Relaxed surfaces of Ba2Ni2Br (P-6m2)

Miller indices refer to the conventional cell with roughly a = 4.3 Å, c = 9.2 Å. A slab's termination, or an adsorbate's site, needn't be the most stable one. Unless it was free, the lattice is the bulk crystal's, which may come from another functional.

A (0001) slab (8 Ba, 4 Br and 8 Ni atoms, net moment 2.1 μB), relaxed in r2SCAN:
20
Lattice="4.2432 0 0 0 7.3494 0 0 0 33.986" pbc="T T F"
Br 2.122 6.117 8.183
Ba 0 7.293 10.343
Ba 2.122 3.741 10.408
Ni 0 2.449 12.418
Ni 2.122 1.231 12.46
Ni 0 4.895 12.454
Ni 2.122 6.124 12.491
Ba 0 0.006 14.517
Ba 2.122 3.668 14.514
Br 0 2.449 16.999
Br 2.122 6.123 16.987
Ba 2.122 3.681 19.469
Ba 0 7.343 19.472
Ni 2.122 1.221 21.532
Ni 0 2.449 21.495
Ni 0 4.905 21.526
Ni 2.122 6.123 21.568
Ba 0 0.066 23.578
Ba 2.122 3.618 23.643
Br 0 2.442 25.803

A (11-22) slab (12 Ba, 6 Br and 12 Ni atoms, net moment 1.8 μB), relaxed in r2SCAN:
30
Lattice="7.3494 0 0 0 10.0343 0 0 0 27.1612" pbc="T T F"
Ba 7.249 6.579 7.962
Br 6.382 3.47 8.585
Ni 2.49 8.023 9.101
Ni 4.832 8.074 9.123
Ba 7.322 0.206 9.526
Ba 3.692 5.404 9.795
Br 2.406 2.306 10.687
Ni 1.164 7.321 10.818
Ni 6.149 7.323 10.836
Ba 3.639 9.284 11.539
Ba 0 4.536 11.719
Br 6.17 1.405 12.497
Ni 2.431 6.434 12.648
Ni 4.886 6.425 12.647
Ba 7.333 8.356 13.543
Ba 3.658 3.638 13.618
Ni 1.212 5.569 14.514
Ni 6.106 5.56 14.514
Br 2.495 0.555 14.664
Ba 3.674 7.459 15.442
Ba 7.314 2.71 15.622
Ni 2.475 4.672 16.325
Ni 4.839 4.673 16.343
Br 6.081 9.688 16.474
Ba 0.018 6.59 17.366
Ba 3.647 1.754 17.635
Ni 1.157 3.92 18.038
Ni 6.165 3.971 18.06
Br 2.707 8.524 18.576
Ba 3.574 5.415 19.2

A (10-13) slab (10 Ba, 5 Br and 10 Ni atoms, net moment 1.2 μB), relaxed in r2SCAN with the first 9 atoms held:
25
Lattice="4.2432 0 0 2.1216 14.2903 0 0 0 26.358" pbc="T T F"
Ba 4.243 7.101 11.09
Br 4.243 10.569 11.443
Ni 4.243 2.006 12.612
Ba 2.122 13.091 12.576
Ni 2.122 1.061 13.392
Ba 2.122 4.267 13.428
Br 2.122 7.734 13.782
Ba 4.243 10.256 14.915
Ni 4.243 13.462 14.951
Ba 4.243 4.825 7.783
Ni 4.243 7.712 8.379
Ba 2.122 9.963 8.722
Ni 2.122 6.744 8.917
Br 2.122 13.372 9.126
Ba 2.122 1.553 10.19
Ni 2.122 4.753 10.203
Ni 4.243 3.832 10.964
Ni 2.122 12.579 15.737
Ba 4.243 1.454 15.958
Br 4.243 4.995 16.09
Ni 2.122 10.654 17.089
Ba 2.122 7.437 17.287
Ni 4.243 9.669 17.6
Ba 4.243 12.657 18.215
Br 2.122 1.59 18.468

A (10-11) slab (6 Ba, 3 Br and 6 Ni atoms), relaxed in r2SCAN with the first 5 atoms held:
15
Lattice="4.2432 0 0 2.1216 9.8074 0 0 0 24.6786" pbc="T T F"
Ba 2.122 0.54 11.307
Ni 2.122 7.972 11.668
Ni 4.243 7.513 12.804
Ba 2.122 5.137 13.165
Br 4.243 2.379 13.372
Ba 4.243 1.306 7.613
Ni 4.243 9.253 8.634
Br 2.122 3.631 9.174
Ba 4.243 6.461 9.627
Ni 2.122 8.839 9.559
Ni 4.243 6.559 14.902
Ba 2.122 8.972 15.03
Ni 2.122 5.996 15.764
Ba 4.243 3.883 16.609
Br 2.122 1.286 16.752

A (10-12) slab (8 Ba, 4 Br and 8 Ni atoms, net moment 0.6 μB), relaxed in r2SCAN with the first 10 atoms held:
20
Lattice="4.2432 0 0 0 11.6917 0 0 0 25.3264" pbc="T T F"
Br 0 0.456 10.758
Ni 2.122 6.302 10.758
Ba 0 8.68 11.105
Ba 2.122 3.154 11.364
Ni 0 5.532 11.711
Ni 0 3.992 13.616
Br 2.122 9.838 13.616
Ba 2.122 6.37 13.963
Ba 0 0.844 14.222
Ni 2.122 3.222 14.568
Br 2.122 2.836 7.944
Ba 2.122 10.971 8.212
Ni 0 8.664 8.322
Ba 0 5.529 8.365
Ni 2.122 7.88 9.022
Ni 2.122 1.674 16.321
Br 0 7.494 16.641
Ba 0 3.902 16.897
Ni 0 0.826 17.005
Ba 2.122 10.269 17.075

A (11-20) slab (10 Ba, 5 Br and 10 Ni atoms, net moment 1.6 μB), relaxed in r2SCAN:
25
Lattice="7.3494 0 0 0 9.093 0 0 0 24.2863" pbc="T T F"
Ba 3.745 1.962 7.841
Ba 3.745 7.131 7.841
Br 5.888 4.546 7.876
Ni 1.191 0 8.272
Ni 6.19 0 8.273
Br 2.494 4.546 9.769
Ba 7.346 2.137 9.94
Ba 7.346 6.956 9.94
Ni 4.863 0 10.149
Ni 2.492 0 10.155
Ni 1.219 0 12.143
Ni 6.119 0 12.143
Ba 3.673 2.127 12.143
Br 6.178 4.546 12.143
Ba 3.673 6.966 12.143
Ni 2.492 0 14.131
Ni 4.863 0 14.138
Ba 7.346 2.137 14.347
Ba 7.346 6.956 14.347
Br 2.494 4.546 14.517
Ni 1.191 0 16.014
Ni 6.19 0 16.014
Ba 3.745 1.962 16.445
Br 5.888 4.546 16.411
Ba 3.745 7.131 16.445
